Relaxed structures: Fm-3m ScS(100) on Pm-3m LaPd3(100)

5 cells of ScS(100) on 4 of LaPd3(100), with [031] along [010]; the film is strained by +1.7% and +1.7% in the plane and −0.3% along its normal. The learned potential PET-MAD placed the film on the substrate, for up to three pairs of terminations. DFT then relaxed up to 6 Å on each side of the interface, with the rest of the substrate held and the rest of the film rigid, and the same atoms of each slab alone.

The interface (12 La, 36 Pd, 25 S and 25 Sc atoms), relaxed in r2SCAN+rVV10:
98
Lattice="8.3675 0 0 0 8.3675 0 0 0 38.4" pbc="T T F"
La 0 0.001 7.508
La 4.184 0.001 7.508
La 0 4.184 7.508
La 4.184 4.184 7.508
Pd 2.091 2.087 7.891
Pd 6.275 2.087 7.891
Pd 2.091 6.271 7.891
Pd 6.275 6.271 7.891
Pd 0.001 2.091 9.713
Pd 4.185 2.091 9.713
Pd 2.091 4.181 9.712
Pd 6.275 4.181 9.712
Pd 0.001 6.275 9.713
Pd 4.185 6.275 9.713
Pd 2.091 8.364 9.712
Pd 6.275 8.364 9.712
Pd 2.089 2.091 11.827
Pd 6.273 2.091 11.827
La 4.179 4.182 11.843
La 8.362 4.182 11.843
Pd 2.089 6.274 11.827
Pd 6.273 6.274 11.827
La 4.179 8.366 11.843
La 8.362 8.366 11.843
Pd 2.091 0.011 13.921
Pd 0.004 2.075 13.906
Pd 4.192 2.086 13.921
Pd 2.102 4.189 13.906
Pd 6.256 4.174 13.906
Pd 4.167 6.278 13.921
Pd 8.356 6.288 13.906
Pd 6.267 8.353 13.921
La 8.363 4.181 15.891
Pd 6.269 2.049 16.027
Pd 2.128 2.088 16.027
La 4.179 4.181 15.977
Pd 2.089 6.313 16.025
Pd 6.231 6.275 16.024
La 4.179 8.365 16.029
La 8.363 8.366 15.977
Pd 0.038 2.131 17.998
Pd 6.311 4.14 17.994
Pd 2.047 4.225 17.997
Pd 8.32 6.233 17.993
Pd 2.058 0.028 18.194
Pd 4.21 2.115 18.194
Pd 4.147 6.244 18.193
Pd 6.298 8.332 18.194
Sc 4.174 8.357 19.971
Sc 7.413 1.699 20.263
Sc 2.458 3.225 20.262
Sc 5.883 5.113 20.265
Sc 0.932 6.641 20.264
S 1.599 0.795 20.52
S 4.981 2.56 20.521
S 8.355 4.17 20.531
S 3.363 5.78 20.517
S 6.746 7.545 20.519
S 7.514 1.665 23.002
S 2.492 3.329 23.002
S 5.85 5.011 23.002
S 0.829 6.675 23.002
S 4.171 8.353 22.962
Sc 1.663 0.81 23.064
Sc 4.996 2.494 23.064
Sc 8.355 4.17 23.067
Sc 3.347 5.845 23.063
Sc 6.679 7.529 23.064
S 1.661 0.823 25.642
Sc 7.518 1.659 25.642
S 5.008 2.496 25.642
Sc 2.498 3.333 25.642
S 8.355 4.17 25.642
Sc 5.845 5.006 25.642
S 3.335 5.843 25.642
Sc 0.824 6.68 25.642
S 6.682 7.517 25.642
Sc 4.171 8.353 25.642
Sc 1.664 0.82 28.249
S 7.518 1.656 28.176
Sc 5.011 2.494 28.249
S 2.498 3.329 28.176
Sc 8.358 4.167 28.249
S 5.845 5.003 28.176
Sc 3.338 5.841 28.249
S 0.824 6.676 28.176
Sc 6.685 7.514 28.249
S 4.171 8.35 28.176
Sc 7.522 1.657 30.633
Sc 2.502 3.33 30.633
Sc 5.849 5.004 30.633
Sc 0.828 6.677 30.633
Sc 4.175 8.351 30.633
S 1.664 0.82 30.918
S 5.011 2.493 30.918
S 8.358 4.167 30.918
S 3.338 5.84 30.918
S 6.685 7.514 30.918

The strained slab of Fm-3m ScS(100) alone (25 S and 25 Sc atoms), relaxed in r2SCAN+rVV10:
50
Lattice="8.3675 0 0 0 8.3675 0 0 0 24" pbc="T T F"
S 1.661 0.82 6.677
S 5.008 2.494 6.677
S 8.355 4.167 6.677
S 3.334 5.84 6.676
S 6.681 7.514 6.677
Sc 7.518 1.657 6.995
Sc 2.498 3.33 6.995
Sc 5.844 5.004 6.995
Sc 0.824 6.677 6.995
Sc 4.171 8.351 6.995
Sc 1.66 0.82 9.336
Sc 5.007 2.494 9.336
Sc 8.354 4.168 9.336
Sc 3.333 5.841 9.336
Sc 6.681 7.514 9.336
S 7.517 1.657 9.457
S 2.497 3.331 9.457
S 5.844 5.004 9.457
S 0.823 6.678 9.457
S 4.17 8.351 9.457
S 1.659 0.824 12.005
Sc 7.517 1.661 12.005
S 5.006 2.497 12.005
Sc 2.496 3.334 12.005
S 8.353 4.171 12.005
Sc 5.843 5.008 12.005
S 3.333 5.844 12.005
Sc 0.823 6.681 12.005
S 6.68 7.518 12.005
Sc 4.17 8.355 12.005
S 7.517 1.657 14.539
S 2.496 3.33 14.539
S 5.843 5.004 14.539
S 0.823 6.677 14.539
S 4.17 8.351 14.539
Sc 1.662 0.821 14.612
Sc 5.009 2.495 14.612
Sc 8.356 4.168 14.612
Sc 3.336 5.842 14.612
Sc 6.683 7.515 14.612
Sc 7.52 1.658 16.995
Sc 2.5 3.331 16.995
Sc 5.847 5.005 16.995
Sc 0.826 6.678 16.995
Sc 4.173 8.352 16.995
S 1.663 0.821 17.28
S 5.01 2.494 17.28
S 8.357 4.168 17.28
S 3.336 5.841 17.28
S 6.683 7.515 17.28

The interface (12 La, 36 Pd, 25 S and 25 Sc atoms), relaxed in r2SCAN+rVV10:
98
Lattice="8.3675 0 0 0 8.3675 0 0 0 38.4" pbc="T T F"
Pd 4.179 2.089 7.397
Pd 8.363 2.089 7.397
Pd 2.089 4.179 7.396
Pd 6.272 4.179 7.396
Pd 4.179 6.273 7.397
Pd 8.363 6.273 7.397
Pd 2.089 8.363 7.396
Pd 6.272 8.363 7.396
La 0 -0.001 9.315
La 4.184 -0.001 9.315
La 0 4.183 9.315
La 4.184 4.183 9.315
Pd 2.09 2.09 9.418
Pd 6.274 2.09 9.418
Pd 2.09 6.274 9.418
Pd 6.274 6.274 9.418
Pd 0.002 2.092 11.476
Pd 4.186 2.092 11.476
Pd 2.091 4.183 11.475
Pd 6.275 4.183 11.475
Pd 0.002 6.276 11.476
Pd 4.186 6.276 11.476
Pd 2.091 8.366 11.475
Pd 6.275 8.366 11.475
La 4.198 0.012 13.515
La 8.356 0.001 13.511
Pd 2.09 2.1 13.54
Pd 6.277 2.098 13.536
La 4.196 4.203 13.503
La 8.354 4.187 13.502
Pd 2.096 6.286 13.54
Pd 6.275 6.287 13.535
Pd 2.1 0.017 15.607
Pd 4.245 2.127 15.627
Pd 8.334 2.074 15.625
Pd 2.092 4.21 15.564
Pd 8.304 6.279 15.632
Pd 6.279 0.007 15.708
Pd 6.269 4.212 15.665
Pd 4.23 6.331 15.655
Pd 2.124 2.152 17.51
Pd 2.05 6.284 17.522
La 4.122 0.172 17.697
Pd 6.362 2.111 17.69
La 0.046 4.129 17.679
La 4.112 4.277 17.692
La 0.092 8.284 17.702
Pd 6.2 6.282 17.761
S 7.075 6.853 20.348
S 5.213 1.738 20.393
S 1.962 0.097 20.481
Sc 2.698 2.553 20.535
Sc 1.253 6.002 20.549
S 0.277 3.524 20.559
Sc 6.173 4.303 20.603
S 3.68 5.048 20.551
Sc 7.732 1.066 20.669
Sc 4.532 7.515 20.716
Sc 5.3 1.777 23.032
Sc 6.996 6.821 23.015
Sc 1.962 0.113 23.074
S 2.793 2.618 23.122
Sc 0.286 3.47 23.105
S 6.153 4.3 23.14
Sc 3.652 5.126 23.099
S 1.138 5.975 23.124
S 7.814 0.959 23.159
S 4.482 7.64 23.18
S 1.965 0.116 25.725
Sc 7.823 0.953 25.725
S 5.312 1.79 25.725
Sc 2.802 2.626 25.725
S 0.292 3.463 25.725
Sc 6.149 4.3 25.725
S 3.639 5.137 25.725
Sc 1.129 5.973 25.725
S 6.986 6.81 25.725
Sc 4.476 7.647 25.725
Sc 1.968 0.114 28.332
S 7.823 0.949 28.259
Sc 5.315 1.787 28.332
S 2.802 2.623 28.259
Sc 0.295 3.461 28.332
S 6.149 4.296 28.259
Sc 3.642 5.134 28.332
S 1.129 5.97 28.259
Sc 6.989 6.808 28.332
S 4.476 7.643 28.259
Sc 7.827 0.95 30.716
Sc 2.806 2.624 30.716
Sc 6.153 4.297 30.716
Sc 1.133 5.971 30.716
Sc 4.479 7.644 30.716
S 1.969 0.113 31
S 5.316 1.787 31
S 0.295 3.46 31
S 3.642 5.134 31
S 6.989 6.807 31
